Relaxed structures: P3221 SiO2(10-10) on R-3m Sr3P2O8(01-12)

3 cells of SiO2(10-10) on 2 of Sr3P2O8(01-12), with [0001] along [2-1-10]; the film is strained by −0.4% and −0.5% in the plane and +0.3% along its normal. The learned potential PET-MAD placed the film on the substrate, for up to three pairs of terminations. DFT then relaxed up to 6 Å on each side of the interface, with the rest of the substrate held and the rest of the film rigid, and the same atoms of each slab alone.

The interface (170 O, 20 P, 45 Si and 30 Sr atoms), relaxed in r2SCAN+rVV10:
265
Lattice="5.3633 0 0 0 14.5455 0 0 0 56" pbc="T T F"
O 2.682 3.683 6.599
O 2.682 10.956 6.599
Sr 5.362 3.048 7.086
Sr 5.362 10.321 7.086
O 2.69 6.2 7.207
O 2.69 13.473 7.207
P 2.684 4.766 7.69
P 2.684 12.039 7.69
O 1.377 1.553 8.533
O 3.987 1.552 8.534
O 1.377 8.826 8.533
O 3.987 8.825 8.534
O 1.408 4.545 8.603
O 3.957 4.541 8.606
O 1.408 11.817 8.603
O 3.957 11.813 8.606
Sr 0.002 6.704 8.709
Sr 0.002 13.977 8.709
P 2.681 1.377 9.342
P 2.681 8.65 9.342
O 2.682 7.269 10.023
O 2.682 14.542 10.023
Sr 0.001 2.969 10.382
Sr 0.001 10.242 10.382
O 2.68 2.47 10.458
O 2.68 9.742 10.458
O 5.363 5.543 10.921
O 5.363 12.815 10.921
Sr 2.683 5.032 10.992
Sr 2.683 12.305 10.992
O 0 0.746 11.348
O 0 8.019 11.348
P 0 6.643 12.014
P 0 13.916 12.014
O 1.258 3.477 12.701
O 4.105 3.477 12.701
O 1.258 10.749 12.701
O 4.105 10.749 12.701
Sr 2.682 1.34 12.798
Sr 2.682 8.613 12.798
O 1.258 6.476 12.895
O 4.105 6.476 12.895
O 1.258 13.749 12.895
O 4.105 13.749 12.895
P 0 3.31 13.582
P 0 10.583 13.582
O 0 1.926 14.233
O 0 9.199 14.233
Sr 2.682 4.933 14.529
Sr 2.682 12.206 14.529
O 0 4.404 14.672
O 0 11.677 14.672
O 2.682 0.253 15.126
O 2.682 7.526 15.126
Sr 0 6.997 15.269
Sr 0 14.27 15.269
O 2.682 2.731 15.565
O 2.682 10.004 15.565
P 2.682 1.348 16.216
P 2.682 8.621 16.216
O 1.424 5.454 16.904
O 3.939 5.454 16.904
O 1.424 12.727 16.904
O 3.939 12.727 16.904
Sr 0 3.318 17
Sr 0 10.59 17
O 1.424 1.181 17.098
O 3.939 1.181 17.098
O 1.424 8.454 17.098
O 3.939 8.454 17.098
P 2.682 5.287 17.785
P 2.682 12.56 17.785
O 2.682 3.904 18.436
O 2.682 11.177 18.436
Sr 0 6.911 18.732
Sr 0 14.183 18.732
O 2.682 6.382 18.875
O 2.682 13.655 18.875
O 0 2.231 19.329
O 0 9.504 19.329
Sr 2.682 1.702 19.472
Sr 2.682 8.975 19.472
O 0 4.709 19.768
O 0 11.982 19.768
P 0 3.325 20.419
P 0 10.598 20.419
O 1.258 0.159 21.106
O 4.105 0.159 21.106
O 1.258 7.432 21.106
O 4.105 7.432 21.106
Sr 2.682 5.295 21.203
Sr 2.682 12.568 21.203
O 1.258 3.159 21.3
O 4.105 3.159 21.3
O 1.258 10.431 21.3
O 4.105 10.431 21.3
P 5.362 7.24 21.981
P 0 14.533 22.007
O 0.015 5.832 22.575
O 0.001 13.127 22.59
Sr 2.678 8.85 22.88
Sr 2.679 1.502 22.959
O 5.359 1.059 23.14
O 5.35 8.318 23.093
O 2.671 3.987 23.528
O 2.725 11.582 23.529
Sr 0.019 3.671 23.597
O 2.739 6.505 23.671
Sr 0.007 11.002 23.658
O 2.606 14.033 24.294
P 2.691 5.215 24.496
P 2.72 12.561 24.743
O 1.43 9.307 25.233
O 3.974 5.048 25.325
O 1.392 5.137 25.31
Sr 5.296 7.214 25.387
O 3.919 9.418 25.367
O 4.041 12.363 25.511
O 1.464 12.235 25.576
O 1.479 2.238 25.904
P 2.652 8.909 26.076
Sr 0.177 14.328 26.085
O 4.012 2.036 26.177
O 2.717 7.459 26.392
P 2.66 2.14 26.835
Sr 0.102 10.638 26.99
Sr 0.056 4.142 27.052
O 2.462 9.774 27.428
O 2.406 0.781 27.658
O 2.705 3.482 27.76
O 5.34 7.82 27.824
O 0.104 12.773 28.152
O 3.88 5.699 28.58
O 0.362 2.673 28.731
Si 4.512 7.208 29.019
Si 2.831 9.674 29.044
Si 2.913 4.502 29.116
O 4.054 10.731 29.122
Si 2.735 0.159 29.186
O 3.149 13.156 29.302
O 3.262 8.191 29.45
Si 4.548 12.313 29.354
O 3.969 1.012 29.677
O 1.591 5.117 29.795
Si 4.746 2.416 29.915
O 1.53 10.182 29.855
O 1.417 0.341 30.068
O 3.677 3.617 30.18
O 5.3 6.936 30.449
O 5.322 12.115 30.791
Si 1.069 5.985 31.105
Si 1.057 10.985 31.208
O 0.076 2.252 31.361
Si 1.185 1.099 31.467
O 2.304 6.792 31.797
O 2.38 11.679 31.817
O 2.527 1.847 31.887
O 0.476 5.033 32.285
O 0.494 9.923 32.305
O 0.666 0.013 32.521
O 3.579 8.818 32.979
O 3.57 13.698 32.976
O 3.529 4.023 33.052
Si 3.003 2.527 33.25
Si 2.957 7.339 33.183
Si 2.978 12.219 33.214
Si 4.769 0.092 33.515
Si 4.769 4.94 33.515
Si 4.769 9.789 33.515
O 4.171 1.57 33.741
O 4.171 6.418 33.741
O 4.171 11.267 33.741
O 1.789 2.533 34.309
O 1.789 7.381 34.309
O 1.789 12.23 34.309
O 0.001 4.397 34.91
O 0.001 9.246 34.91
O 0.001 14.094 34.91
Si 1.19 3.463 35.479
Si 1.19 8.312 35.479
Si 1.19 13.16 35.479
O 2.378 4.397 36.049
O 2.378 9.246 36.049
O 2.378 14.094 36.049
O 0.593 2.532 36.651
O 0.593 7.38 36.651
O 0.593 12.229 36.651
O 3.57 1.571 37.219
O 3.57 6.419 37.219
O 3.57 11.268 37.219
Si 2.974 0.092 37.444
Si 2.974 4.941 37.444
Si 2.974 9.789 37.444
Si 4.769 2.516 37.748
Si 4.769 7.365 37.748
Si 4.769 12.213 37.748
O 4.171 3.994 37.974
O 4.171 8.842 37.974
O 4.171 13.691 37.974
O 1.789 0.108 38.541
O 1.789 4.957 38.541
O 1.789 9.805 38.541
O 0.001 1.973 39.142
O 0.001 6.822 39.142
O 0.001 11.67 39.142
Si 1.19 1.039 39.712
Si 1.19 5.887 39.712
Si 1.19 10.736 39.712
O 2.378 1.973 40.282
O 2.378 6.821 40.282
O 2.378 11.67 40.282
O 0.593 0.107 40.883
O 0.593 4.956 40.883
O 0.593 9.804 40.883
O 3.57 3.995 41.451
O 3.57 8.843 41.451
O 3.57 13.692 41.451
Si 2.974 2.516 41.676
Si 2.974 7.365 41.676
Si 2.974 12.213 41.676
Si 4.769 0.092 41.98
Si 4.769 4.94 41.98
Si 4.769 9.789 41.98
O 4.171 1.57 42.206
O 4.171 6.418 42.206
O 4.171 11.267 42.206
O 1.789 2.533 42.774
O 1.789 7.381 42.774
O 1.789 12.23 42.774
O 5.36 4.395 43.377
O 5.36 9.244 43.377
O 5.36 14.092 43.377
Si 1.178 3.452 43.944
Si 1.178 8.301 43.944
Si 1.178 13.149 43.944
O 2.357 4.376 44.551
O 2.357 9.225 44.551
O 2.357 14.073 44.551
O 0.573 2.507 45.103
O 0.573 7.356 45.103
O 0.573 12.205 45.103
O 3.546 1.558 45.709
O 3.546 6.407 45.709
O 3.546 11.256 45.709
Si 2.968 0.07 45.935
Si 2.968 4.919 45.935
Si 2.968 9.767 45.935
Si 4.761 2.496 46.21
Si 4.761 7.345 46.21
Si 4.761 12.193 46.21
O 4.168 3.974 46.452
O 4.168 8.822 46.452
O 4.168 13.671 46.452
O 1.787 0.135 47.051
O 1.787 4.983 47.051
O 1.787 9.832 47.051
O 0.012 1.948 47.6
O 0.012 6.797 47.6
O 0.012 11.645 47.6
Si 1.343 1.24 48.147
Si 1.343 6.088 48.147
Si 1.343 10.937 48.147
O 2.09 1.615 49.4
O 2.09 6.463 49.4
O 2.09 11.312 49.4

The strained slab of P3221 SiO2(10-10) alone (90 O and 45 Si atoms), relaxed in r2SCAN+rVV10:
135
Lattice="5.3633 0 0 0 14.5455 0 0 0 34.56" pbc="T T F"
O 4.067 10.765 6.749
O 0.842 5.855 6.844
O 4.311 1.064 6.943
O 0.876 3.341 6.894
O 1.083 12.436 6.861
O 3.392 5.856 7.031
O 3.458 3.427 7.287
Si 2.138 4.643 7.292
Si 4.868 2.667 7.448
Si 5.099 11.918 7.351
Si 4.828 6.446 7.507
O 4.591 8.164 7.478
Si 3.442 0.005 7.729
Si 4.034 9.598 7.875
O 4.033 13.101 7.93
O 2.064 0.321 8.441
O 2.62 9.633 8.724
O 0.03 10.658 8.673
O 1.97 4.681 8.902
O 5.34 2.049 8.956
O 5.177 6.328 9.124
Si 1.181 1.17 9.585
Si 1.451 10.386 9.611
Si 1.196 5.761 9.764
O 2.361 2.02 10.247
O 2.246 6.922 10.223
O 2.235 11.679 10.215
O 0.528 0.163 10.706
O 0.68 9.682 10.858
O 0.736 4.919 11.046
O 3.593 3.996 11.373
O 3.58 8.842 11.375
O 3.587 13.659 11.36
Si 2.981 2.537 11.627
Si 2.961 7.351 11.6
Si 2.947 12.195 11.591
Si 4.771 0.087 11.918
Si 4.771 4.936 11.918
Si 4.771 9.784 11.918
O 4.174 1.565 12.144
O 4.174 6.414 12.144
O 4.174 11.262 12.144
O 1.791 2.528 12.712
O 1.791 7.376 12.712
O 1.791 12.225 12.712
O 0.003 4.393 13.313
O 0.003 9.241 13.313
O 0.003 14.09 13.313
Si 1.192 3.458 13.883
Si 1.192 8.307 13.883
Si 1.192 13.155 13.883
O 2.381 4.392 14.453
O 2.381 9.241 14.453
O 2.381 14.089 14.453
O 0.595 2.527 15.054
O 0.595 7.375 15.054
O 0.595 12.224 15.054
O 3.572 1.566 15.622
O 3.572 6.414 15.622
O 3.572 11.263 15.622
Si 2.976 0.087 15.847
Si 2.976 4.936 15.847
Si 2.976 9.784 15.847
Si 4.771 2.511 16.151
Si 4.771 7.36 16.151
Si 4.771 12.208 16.151
O 4.174 3.989 16.377
O 4.174 8.838 16.377
O 4.174 13.686 16.377
O 1.791 0.104 16.945
O 1.791 4.952 16.945
O 1.791 9.801 16.945
O 0.003 1.968 17.546
O 0.003 6.817 17.546
O 0.003 11.665 17.546
Si 1.192 1.034 18.115
Si 1.192 5.883 18.115
Si 1.192 10.731 18.115
O 2.381 1.968 18.685
O 2.381 6.817 18.685
O 2.381 11.665 18.685
O 0.595 0.103 19.286
O 0.595 4.951 19.286
O 0.595 9.8 19.286
O 3.572 3.99 19.854
O 3.572 8.839 19.854
O 3.572 13.687 19.854
Si 2.976 2.511 20.079
Si 2.976 7.36 20.079
Si 2.976 12.209 20.079
Si 4.771 0.087 20.383
Si 4.771 4.936 20.383
Si 4.771 9.784 20.383
O 4.174 1.565 20.609
O 4.174 6.414 20.609
O 4.174 11.262 20.609
O 1.791 2.528 21.177
O 1.791 7.376 21.177
O 1.791 12.225 21.177
O 0 4.391 21.78
O 0 9.239 21.78
O 0 14.088 21.78
Si 1.18 3.448 22.347
Si 1.18 8.296 22.347
Si 1.18 13.145 22.347
O 2.359 4.371 22.955
O 2.359 9.22 22.955
O 2.359 14.068 22.955
O 0.575 2.503 23.506
O 0.575 7.351 23.506
O 0.575 12.2 23.506
O 3.549 1.554 24.112
O 3.549 6.402 24.112
O 3.549 11.251 24.112
Si 2.97 0.065 24.339
Si 2.97 4.914 24.339
Si 2.97 9.762 24.339
Si 4.763 2.491 24.613
Si 4.763 7.34 24.613
Si 4.763 12.189 24.613
O 4.171 3.969 24.855
O 4.171 8.817 24.855
O 4.171 13.666 24.855
O 1.789 0.13 25.455
O 1.789 4.978 25.455
O 1.789 9.827 25.455
O 0.014 1.944 26.003
O 0.014 6.792 26.003
O 0.014 11.641 26.003
Si 1.346 1.235 26.55
Si 1.346 6.084 26.55
Si 1.346 10.932 26.55
O 2.092 1.61 27.803
O 2.092 6.459 27.803
O 2.092 11.307 27.803

The interface (170 O, 20 P, 45 Si and 30 Sr atoms), relaxed in r2SCAN+rVV10:
265
Lattice="5.3633 0 0 0 14.5455 0 0 0 56" pbc="T T F"
O 2.682 3.683 7.016
O 2.682 10.956 7.016
Sr 5.362 3.048 7.503
Sr 5.362 10.321 7.503
O 2.69 6.2 7.624
O 2.69 13.473 7.624
P 2.684 4.766 8.107
P 2.684 12.039 8.107
O 1.377 1.553 8.95
O 3.987 1.552 8.951
O 1.408 4.545 9.021
O 3.957 4.541 9.023
O 1.377 8.826 8.95
O 3.987 8.825 8.951
O 1.408 11.817 9.021
O 3.957 11.813 9.023
Sr 0.002 6.704 9.126
Sr 0.002 13.977 9.126
P 2.681 1.377 9.759
P 2.681 8.65 9.759
O 2.682 7.269 10.44
O 2.682 14.542 10.44
Sr 0.001 2.969 10.799
Sr 0.001 10.242 10.799
O 2.68 2.47 10.875
O 2.68 9.742 10.875
O 5.363 5.543 11.338
O 5.363 12.815 11.338
Sr 2.683 5.032 11.409
Sr 2.683 12.305 11.409
O 0 0.746 11.765
O 0 8.019 11.765
P 0 6.643 12.431
P 0 13.916 12.431
O 1.258 3.477 13.118
O 4.105 3.477 13.118
O 1.258 10.749 13.118
O 4.105 10.749 13.118
Sr 2.682 1.34 13.215
Sr 2.682 8.613 13.215
O 1.258 6.476 13.312
O 4.105 6.476 13.312
O 1.258 13.749 13.312
O 4.105 13.749 13.312
P 0 3.31 13.999
P 0 10.583 13.999
O 0 1.926 14.65
O 0 9.199 14.65
Sr 2.682 4.933 14.946
Sr 2.682 12.206 14.946
O 0 4.404 15.089
O 0 11.677 15.089
O 2.682 0.253 15.543
O 2.682 7.526 15.543
Sr 0 6.997 15.686
Sr 0 14.27 15.686
O 2.682 2.731 15.982
O 2.682 10.004 15.982
P 2.682 1.348 16.633
P 2.682 8.621 16.633
O 1.424 5.454 17.321
O 3.939 5.454 17.321
O 1.424 12.727 17.321
O 3.939 12.727 17.321
Sr 0 3.318 17.418
Sr 0 10.59 17.418
O 1.424 1.181 17.514
O 3.939 1.181 17.514
O 1.424 8.454 17.514
O 3.939 8.454 17.514
P 2.682 5.287 18.202
P 2.682 12.56 18.202
O 2.682 3.904 18.853
O 2.682 11.177 18.853
Sr 0 6.911 19.149
Sr 0 14.183 19.149
O 2.682 6.382 19.292
O 2.682 13.655 19.292
O 0 2.231 19.746
O 0 9.504 19.746
Sr 2.682 1.702 19.889
Sr 2.682 8.975 19.889
O 0 4.709 20.185
O 0 11.982 20.185
P 0 3.325 20.836
P 0 10.598 20.836
O 1.258 0.159 21.523
O 4.105 0.159 21.523
O 1.258 7.432 21.523
O 4.105 7.432 21.523
Sr 2.682 5.295 21.62
Sr 2.682 12.568 21.62
O 1.258 3.159 21.717
O 4.105 3.159 21.717
O 1.258 10.431 21.717
O 4.105 10.431 21.717
P 5.363 7.284 22.416
P -0.001 14.489 22.402
O 5.339 13.056 22.917
O 0.003 5.918 23.099
Sr 2.711 1.533 23.271
Sr 2.672 8.857 23.366
O 5.354 8.387 23.52
O 5.358 0.98 23.552
O 2.831 4.326 23.926
Sr 5.343 11.007 24.045
O 2.624 11.302 24.011
Sr 0.053 3.654 24.052
O 2.565 13.805 24.152
O 2.617 6.767 24.636
P 2.639 12.529 24.992
P 2.643 5.293 25.124
O 1.804 2.128 25.549
O 4.31 2.369 25.818
O 1.284 4.967 25.764
Sr 5.323 7.093 25.798
O 3.973 12.438 25.758
O 1.368 12.391 25.866
O 3.805 9.318 26.044
Sr 0.264 0.132 26.057
O 3.824 5.153 26.096
O 1.255 9.204 26.154
P 3.013 1.859 26.443
O 3.123 0.405 26.818
P 2.558 9.276 26.91
Sr 5.066 11.114 27.464
Sr 5.307 3.969 27.715
O 2.548 10.68 27.677
O 2.869 2.71 27.815
O 2.785 8.12 27.952
O 0.877 6.258 28.161
O 0.673 1.346 28.271
Si 2.074 6.916 28.933
Si 2.001 1.829 28.965
O 0.787 9.881 29.277
Si 2.016 10.831 29.308
O 3.302 5.903 29.432
O 3.039 0.831 29.699
O 3.539 10.737 29.84
O 1.436 12.302 29.812
O 1.632 3.039 30.041
O 1.69 7.623 30.341
O 4.585 3.886 30.49
O 4.616 13.523 30.654
Si 3.903 5.336 30.839
Si 4.001 0.458 30.924
O 4.581 8.611 31.011
Si 0.422 2.963 31.121
Si 0.472 12.567 31.127
O 5.237 1.458 31.21
Si 4.138 10.13 31.211
O 5.14 6.177 31.447
Si 0.449 7.638 31.356
O 5.265 11.165 31.721
O 2.798 5.185 32.013
O 2.839 10.111 32.184
O 3.106 0.528 32.27
O 1.246 13.246 32.352
O 0.959 3.424 32.573
O 1.059 8.116 32.77
Si 2.193 4.278 33.21
Si 2.323 14.056 33.227
Si 2.23 9.098 33.278
O 3.354 3.319 33.817
O 3.431 8.17 33.818
O 3.393 13.004 33.822
O 1.606 0.332 34.42
O 1.606 5.181 34.42
O 1.606 10.029 34.42
O 4.583 1.293 34.988
O 4.583 6.142 34.988
O 4.583 10.99 34.988
Si 3.987 2.772 35.213
Si 3.987 7.62 35.213
Si 3.987 12.469 35.213
Si 0.419 0.348 35.517
Si 0.419 5.196 35.517
Si 0.419 10.045 35.517
O 5.185 3.718 35.743
O 5.185 8.567 35.743
O 5.185 13.415 35.743
O 2.802 2.756 36.311
O 2.802 7.604 36.311
O 2.802 12.453 36.311
O 1.014 0.891 36.912
O 1.014 5.739 36.912
O 1.014 10.588 36.912
Si 2.203 1.825 37.481
Si 2.203 6.673 37.481
Si 2.203 11.522 37.481
O 3.392 0.891 38.051
O 3.392 5.739 38.051
O 3.392 10.588 38.051
O 1.606 2.756 38.652
O 1.606 7.605 38.652
O 1.606 12.454 38.652
O 4.583 3.717 39.22
O 4.583 8.566 39.22
O 4.583 13.414 39.22
Si 3.987 0.347 39.445
Si 3.987 5.196 39.445
Si 3.987 10.045 39.445
Si 0.419 2.772 39.749
Si 0.419 7.62 39.749
Si 0.419 12.469 39.749
O 5.185 1.294 39.975
O 5.185 6.142 39.975
O 5.185 10.991 39.975
O 2.802 0.331 40.543
O 2.802 5.18 40.543
O 2.802 10.028 40.543
O 1.014 3.315 41.144
O 1.014 8.163 41.144
O 1.014 13.012 41.144
Si 2.203 4.249 41.713
Si 2.203 9.098 41.713
Si 2.203 13.946 41.713
O 3.392 3.315 42.283
O 3.392 8.164 42.283
O 3.392 13.012 42.283
O 1.606 0.332 42.885
O 1.606 5.181 42.885
O 1.606 10.029 42.885
O 4.583 1.293 43.453
O 4.583 6.142 43.453
O 4.583 10.99 43.453
Si 3.987 2.772 43.678
Si 3.987 7.62 43.678
Si 3.987 12.469 43.678
Si 0.427 0.344 43.983
Si 0.427 5.192 43.983
Si 0.427 10.041 43.983
O 5.178 3.719 44.227
O 5.178 8.567 44.227
O 5.178 13.416 44.227
O 2.765 2.79 44.747
O 2.765 7.638 44.747
O 2.765 12.487 44.747
O 1.086 0.843 45.364
O 1.086 5.691 45.364
O 1.086 10.54 45.364
Si 2.198 1.857 45.938
Si 2.198 6.706 45.938
Si 2.198 11.554 45.938
O 3.481 1.203 46.636
O 3.481 6.052 46.636
O 3.481 10.9 46.636
O 1.415 2.772 47.042
O 1.415 7.62 47.042
O 1.415 12.469 47.042
O 5.016 4.498 47.901
O 5.016 9.347 47.901
O 5.016 14.195 47.901
Si 0.214 3.062 48.003
Si 0.214 7.911 48.003
Si 0.214 12.759 48.003
Si 3.765 0.705 48.204
Si 3.765 5.554 48.204
Si 3.765 10.402 48.204
O 4.739 1.986 48.772
O 4.739 6.834 48.772
O 4.739 11.683 48.772
O 2.537 0.218 48.98
O 2.537 5.066 48.98
O 2.537 9.915 48.98

The strained slab of P3221 SiO2(10-10) alone (90 O and 45 Si atoms), relaxed in r2SCAN+rVV10:
135
Lattice="5.3633 0 0 0 14.5455 0 0 0 34.56" pbc="T T F"
O 1.552 6.49 6.624
O 1.032 1.09 7.014
O 0.755 10.343 7.53
Si 2.167 6.626 7.989
Si 1.957 1.554 8.11
Si 1.847 11.058 8.289
O 3.341 0.893 8.578
O 3.396 5.771 8.583
O 3.338 10.556 8.583
O 1.615 2.725 9.181
O 1.646 7.551 9.212
O 1.596 12.382 9.195
O 4.573 3.73 9.741
O 4.573 13.426 9.75
O 4.594 8.546 9.763
Si 3.973 0.356 9.962
Si 3.981 5.209 9.975
Si 3.999 10.024 9.959
Si 0.404 2.787 10.264
Si 0.432 7.606 10.28
Si 0.388 12.475 10.285
O 5.181 1.299 10.474
O 5.201 6.125 10.504
O 5.161 10.993 10.525
O 2.796 0.333 11.075
O 2.799 5.182 11.078
O 2.796 10.005 11.057
O 1.005 3.318 11.662
O 1.01 8.151 11.682
O 1.001 13.019 11.671
Si 2.198 4.242 12.242
Si 2.201 9.087 12.243
Si 2.199 13.94 12.243
O 3.381 3.299 12.813
O 3.389 8.153 12.815
O 3.383 12.998 12.813
O 1.597 0.317 13.417
O 1.597 5.166 13.417
O 1.597 10.014 13.417
O 4.574 1.278 13.985
O 4.574 6.127 13.985
O 4.574 10.975 13.985
Si 3.978 2.757 14.21
Si 3.978 7.605 14.21
Si 3.978 12.454 14.21
Si 0.41 0.333 14.514
Si 0.41 5.181 14.514
Si 0.41 10.03 14.514
O 5.175 3.703 14.74
O 5.175 8.552 14.74
O 5.175 13.4 14.74
O 2.793 2.741 15.308
O 2.793 7.589 15.308
O 2.793 12.438 15.308
O 1.005 0.876 15.909
O 1.005 5.724 15.909
O 1.005 10.573 15.909
Si 2.194 1.81 16.478
Si 2.194 6.659 16.478
Si 2.194 11.507 16.478
O 3.382 0.876 17.048
O 3.382 5.725 17.048
O 3.382 10.573 17.048
O 1.597 2.742 17.649
O 1.597 7.59 17.649
O 1.597 12.439 17.649
O 4.574 3.702 18.217
O 4.574 8.551 18.217
O 4.574 13.399 18.217
Si 3.978 0.333 18.442
Si 3.978 5.181 18.442
Si 3.978 10.03 18.442
Si 0.41 2.757 18.746
Si 0.41 7.606 18.746
Si 0.41 12.454 18.746
O 5.175 1.279 18.972
O 5.175 6.128 18.972
O 5.175 10.976 18.972
O 2.793 0.316 19.54
O 2.793 5.165 19.54
O 2.793 10.013 19.54
O 1.005 3.3 20.141
O 1.005 8.149 20.141
O 1.005 12.997 20.141
Si 2.194 4.234 20.71
Si 2.194 9.083 20.71
Si 2.194 13.931 20.71
O 3.382 3.3 21.28
O 3.382 8.149 21.28
O 3.382 12.997 21.28
O 1.597 0.317 21.882
O 1.597 5.166 21.882
O 1.597 10.014 21.882
O 4.574 1.278 22.45
O 4.574 6.127 22.45
O 4.574 10.975 22.45
Si 3.978 2.757 22.675
Si 3.978 7.605 22.675
Si 3.978 12.454 22.675
Si 0.417 0.329 22.98
Si 0.417 5.177 22.98
Si 0.417 10.026 22.98
O 5.168 3.704 23.224
O 5.168 8.552 23.224
O 5.168 13.401 23.224
O 2.756 2.775 23.744
O 2.756 7.623 23.744
O 2.756 12.472 23.744
O 1.077 0.828 24.362
O 1.077 5.677 24.362
O 1.077 10.525 24.362
Si 2.189 1.842 24.936
Si 2.189 6.691 24.936
Si 2.189 11.539 24.936
O 3.471 1.188 25.634
O 3.471 6.037 25.634
O 3.471 10.885 25.634
O 1.406 2.757 26.039
O 1.406 7.605 26.039
O 1.406 12.454 26.039
O 5.007 4.484 26.898
O 5.007 9.332 26.898
O 5.007 14.181 26.898
Si 0.205 3.047 27.001
Si 0.205 7.896 27.001
Si 0.205 12.744 27.001
Si 3.756 0.69 27.201
Si 3.756 5.539 27.201
Si 3.756 10.387 27.201
O 4.73 1.971 27.769
O 4.73 6.819 27.769
O 4.73 11.668 27.769
O 2.527 0.203 27.977
O 2.527 5.051 27.977
O 2.527 9.9 27.977
